Relaxed structures: AuSn with Cu on 1 of 10 Au sites

The cell and atoms relaxed within their starting symmetry. The learned potential PET-MAD chose the sites of any additives.

The crystal (Au9CuSn10), relaxed in r2SCAN:
{"group": "P-1", "cell": {"a": 7.027, "b": 7.504, "c": 9.35, "alpha": 66.41, "beta": 87.89, "gamma": 89.9}, "sites": [["Au", "1a", 0, 0, 0], ["Au", "2i", 0.0944, 0.3006, 0.3994], ["Au", "2i", 0.2102, 0.5988, 0.8093], ["Au", "2i", 0.2966, 0.9005, 0.2031], ["Au", "2i", 0.4017, 0.2072, 0.5979], ["Cu", "1e", 0.5, 0.5, 0], ["Sn", "2i", 0.0549, 0.3172, 0.7019], ["Sn", "2i", 0.1585, 0.2875, 0.1009], ["Sn", "2i", 0.2516, 0.9152, 0.5046], ["Sn", "2i", 0.3572, 0.8773, 0.9046], ["Sn", "2i", 0.4449, 0.5175, 0.2899]]}
